Relaxed structures: In0.6875Ga0.3125As/In0.4375Al0.5Ga0.0625As0.375P0.625 on InP(001)

Each layer is strained to the substrate's lattice, and an alloy is one quasirandom cell.

Bulk In0.4375Al0.5Ga0.0625As0.375P0.625, strained in its (001) plane (8 Al, 6 As, 1 Ga, 7 In and 10 P atoms), relaxed in r2SCAN+rVV10:
32
Lattice="8.3226 0 0 0 8.3226 0 0 0 11.06" pbc="T T T"
Al 4.143 4.203 0.562
Al 0.012 4.258 0.613
In 4.18 8.278 0.616
Al 8.29 8.216 0.656
As 2.091 4.286 1.945
As 6.231 4.258 1.918
P 6.34 8.219 2.03
As 1.976 8.218 2.059
In 2.006 2.125 3.442
In 6.321 2.074 3.407
Al 2.111 6.218 3.448
Ga 6.233 6.249 3.397
P 4.168 6.247 4.679
As 0.012 6.136 4.79
As 4.172 2.069 4.876
P 8.314 2.183 4.995
Al 0.008 4.171 6.304
In 4.15 4.257 6.284
In 4.142 8.218 6.301
In 0.019 8.303 6.309
P 6.345 4.285 7.623
P 1.976 4.181 7.709
P 6.236 8.206 7.738
P 2.087 8.307 7.825
Al 2.091 2.107 9.013
In 6.232 2.118 8.996
Al 2.048 6.22 9.029
Al 6.272 6.212 9.018
P 4.164 6.137 10.22
P 8.315 6.246 10.326
P 4.065 2.181 10.354
As 0.088 2.069 10.475

A superlattice of the two layers (12 Al, 35 As, 8 Ga, 28 In and 13 P atoms), relaxed in r2SCAN:
96
Lattice="8.3226 0 0 0 8.3226 0 0 0 34.6632" pbc="T T T"
In 4.177 4.237 0.674
In 8.307 4.167 0.72
Ga 4.167 8.254 0.705
In 0.001 8.318 0.762
As 2.095 4.178 2.233
As 2.207 8.296 2.201
As 6.121 8.311 2.198
As 6.228 4.164 2.253
In 2.14 2.081 3.776
In 6.185 2.073 3.793
In 2.123 6.235 3.814
In 6.207 6.244 3.783
As 0.004 2.071 5.293
As 8.308 6.25 5.297
As 4.158 2.183 5.443
As 4.185 6.139 5.413
Ga 4.179 4.18 6.885
In 8.298 4.169 6.866
In 4.181 8.307 6.862
In 8.296 8.315 6.861
As 2.182 4.256 8.311
As 6.134 4.158 8.399
As 2.08 8.228 8.37
As 6.234 0.004 8.458
In 2.118 2.087 9.781
Ga 6.194 2.081 9.792
Ga 2.122 6.241 9.772
Ga 6.204 6.242 9.784
As 8.222 2.097 11.148
As 0.005 6.223 11.068
As 4.16 6.325 11.213
As 4.252 1.994 11.289
In 4.173 4.175 12.733
In 8.308 4.181 12.683
Ga 4.181 8.31 12.704
In 8.304 8.302 12.661
As 2.166 0.014 14.132
As 2.056 4.143 14.248
As 6.156 8.312 14.17
As 6.264 4.165 14.266
In 2.081 6.272 15.738
In 2.066 2.047 15.799
In 6.255 2.058 15.782
In 6.24 6.261 15.771
As 4.17 2.151 17.346
As 4.155 6.171 17.306
As 0.003 6.278 17.332
As 8.31 2.041 17.421
Al 0.001 4.201 18.666
Al 4.163 4.18 18.705
In 4.202 8.305 18.808
Al 8.277 8.274 18.767
As 2.072 4.255 20.024
As 6.255 4.253 20.031
As 1.959 8.239 20.173
P 6.364 8.227 20.181
In 6.334 2.083 21.536
Al 2.097 6.209 21.52
Ga 6.251 6.244 21.508
In 2 2.129 21.567
P 4.16 6.242 22.753
As 0.024 6.128 22.891
As 4.174 2.068 22.981
P 8.318 2.181 23.118
Al 0.013 4.172 24.4
In 4.147 4.261 24.369
In 4.14 8.208 24.389
In 0.024 8.293 24.407
P 6.346 4.288 25.695
P 1.976 4.182 25.788
P 6.237 8.203 25.826
P 2.089 8.306 25.917
Al 2.089 2.115 27.086
In 6.24 2.126 27.068
Al 2.046 6.211 27.102
Al 6.277 6.202 27.091
P 4.165 6.12 28.264
P 4.065 2.198 28.407
P 8.318 6.231 28.397
As 0.093 2.085 28.555
Al 4.142 4.21 29.687
In 4.176 8.277 29.671
Al 0.016 4.267 29.777
Al 8.293 8.212 29.756
As 2.114 4.299 31.103
As 6.21 4.269 31.06
As 1.998 8.202 31.119
P 6.316 8.219 31.075
In 6.283 2.037 32.479
In 2.045 2.082 32.517
Ga 6.189 6.303 32.487
Al 2.144 6.264 32.577
As 8.309 6.251 33.813
P 4.184 6.36 33.873
As 4.174 1.973 34.011
P 8.315 2.075 33.978
